Relaxed structures from a DFT study of these cases:
- P in place of one Co atom in the top plane of the ferromagnetic Co(0001) surface
- P in place of one Co atom 1.9 Å below the ferromagnetic Co(0001) surface
- P in place of one Co atom 4.0 Å below the ferromagnetic Co(0001) surface

They can include metastable forms, forms that only their symmetry keeps from distorting, and reference structures, such as a clean host or a free molecule. Many lattices were held, and may come from another functional. Learned potentials proposed many of the starting structures, and made any amorphous part.

A slab (53 Co and 1 P atoms, net moment 83.3 μB), relaxed in rev-vdW-DF2 with the first 18 atoms held:
54
Lattice="7.4199 0 0 -3.7099 6.4258 0 0 0 23.5" pbc="T T F"
Co 0 1.428 5.5
Co 2.473 1.428 5.5
Co 4.947 1.428 5.5
Co -1.237 3.57 5.5
Co 1.237 3.57 5.5
Co 3.71 3.57 5.5
Co -2.473 5.712 5.5
Co 0 5.712 5.5
Co 2.473 5.712 5.5
Co 1.237 0.714 7.497
Co 3.71 0.714 7.497
Co 6.183 0.714 7.497
Co 0 2.856 7.497
Co 2.473 2.856 7.497
Co 4.947 2.856 7.497
Co -1.237 4.998 7.497
Co 1.237 4.998 7.497
Co 3.71 4.998 7.497
Co -0.001 1.427 9.516
Co 2.473 1.425 9.514
Co 4.948 1.427 9.516
Co -1.237 3.57 9.516
Co 1.234 3.572 9.514
Co 3.713 3.571 9.514
Co -2.473 5.712 9.516
Co 0 5.712 9.516
Co 2.473 5.713 9.516
Co 1.231 0.715 11.498
Co 3.715 0.715 11.498
Co 6.183 0.714 11.503
Co -0.002 2.851 11.498
Co 2.473 2.856 11.483
Co 4.948 2.851 11.498
Co -1.237 4.998 11.489
Co 1.24 5.002 11.498
Co 3.706 5.002 11.498
Co 0 1.428 13.533
Co 2.473 1.436 13.501
Co 4.946 1.428 13.533
Co -1.237 3.571 13.487
Co 1.243 3.566 13.502
Co 3.703 3.566 13.501
Co -2.473 5.712 13.487
Co -0.001 5.712 13.487
Co 2.473 5.712 13.533
Co 2.473 2.856 15.446
P -1.237 4.998 15.445
Co 1.232 0.722 15.465
Co 3.714 0.722 15.464
Co 6.183 0.714 15.481
Co 0.004 2.848 15.465
Co 4.942 2.848 15.464
Co 1.245 4.998 15.465
Co 3.701 4.998 15.465

A slab (53 Co and 1 P atoms, net moment 83.5 μB), relaxed in rev-vdW-DF2 with the first 18 atoms held:
54
Lattice="7.4199 0 0 -3.7099 6.4258 0 0 0 23.5" pbc="T T F"
Co 0 1.428 5.5
Co 2.473 1.428 5.5
Co 4.947 1.428 5.5
Co -1.237 3.57 5.5
Co 1.237 3.57 5.5
Co 3.71 3.57 5.5
Co -2.473 5.712 5.5
Co 0 5.712 5.5
Co 2.473 5.712 5.5
Co 1.237 0.714 7.497
Co 3.71 0.714 7.497
Co 6.183 0.714 7.497
Co 0 2.856 7.497
Co 2.473 2.856 7.497
Co 4.947 2.856 7.497
Co -1.237 4.998 7.497
Co 1.237 4.998 7.497
Co 3.71 4.998 7.497
Co 0 1.428 9.514
Co 2.472 1.425 9.516
Co 4.948 1.425 9.516
Co -1.233 3.57 9.516
Co 1.233 3.57 9.516
Co 3.71 3.57 9.509
Co -2.471 5.715 9.516
Co 0 5.712 9.511
Co 2.472 5.715 9.516
Co 1.235 0.715 11.496
Co 3.71 0.711 11.488
Co 6.185 0.715 11.496
Co 0 2.854 11.496
Co 2.478 2.858 11.484
Co 4.942 2.858 11.484
Co -1.235 4.999 11.488
Co 1.235 4.999 11.488
Co 3.71 4.992 11.484
P 0 1.427 13.471
Co 2.493 1.435 13.511
Co 4.927 1.435 13.511
Co -1.253 3.583 13.511
Co 1.253 3.583 13.511
Co 3.71 3.57 13.521
Co -2.47 5.691 13.511
Co 0 5.712 13.515
Co 2.47 5.691 13.511
Co 1.234 0.715 15.435
Co 6.186 0.715 15.435
Co 0 2.852 15.434
Co 3.71 0.709 15.47
Co 2.479 2.859 15.461
Co 4.941 2.859 15.461
Co -1.232 5 15.47
Co 1.233 5 15.47
Co 3.71 4.99 15.462

A slab (53 Co and 1 P atoms, net moment 83.3 μB), relaxed in rev-vdW-DF2 with the first 18 atoms held:
54
Lattice="7.4199 0 0 -3.7099 6.4258 0 0 0 23.5" pbc="T T F"
Co 0 1.428 5.5
Co 2.473 1.428 5.5
Co 4.947 1.428 5.5
Co -1.237 3.57 5.5
Co 1.237 3.57 5.5
Co 3.71 3.57 5.5
Co -2.473 5.712 5.5
Co 0 5.712 5.5
Co 2.473 5.712 5.5
Co 1.237 0.714 7.497
Co 3.71 0.714 7.497
Co 6.183 0.714 7.497
Co 0 2.856 7.497
Co 2.473 2.856 7.497
Co 4.947 2.856 7.497
Co -1.237 4.998 7.497
Co 1.237 4.998 7.497
Co 3.71 4.998 7.497
Co -0.001 1.427 9.513
Co 2.473 1.434 9.505
Co 4.948 1.427 9.513
Co -1.237 3.57 9.499
Co 1.242 3.567 9.505
Co 3.705 3.567 9.505
Co -2.473 5.711 9.5
Co -0.001 5.711 9.499
Co 2.473 5.713 9.513
Co 1.236 0.728 11.491
Co 3.71 0.729 11.491
Co 6.183 0.714 11.487
Co 0.012 2.848 11.491
Co 4.934 2.848 11.491
Co 2.473 2.856 11.485
P -1.237 4.998 11.457
Co 1.25 4.991 11.491
Co 3.697 4.991 11.491
Co -0.003 1.426 13.51
Co 2.473 1.434 13.52
Co 4.949 1.426 13.51
Co -1.237 3.572 13.511
Co 1.242 3.567 13.52
Co 3.704 3.567 13.52
Co -2.471 5.71 13.512
Co -0.003 5.71 13.511
Co 2.473 5.715 13.51
Co 1.234 0.711 15.45
Co 3.713 0.711 15.449
Co -0.004 2.854 15.449
Co 4.95 2.854 15.449
Co 1.235 5.002 15.45
Co 3.711 5.002 15.45
Co 6.183 0.714 15.459
Co 2.473 2.856 15.465
Co -1.237 4.998 15.46
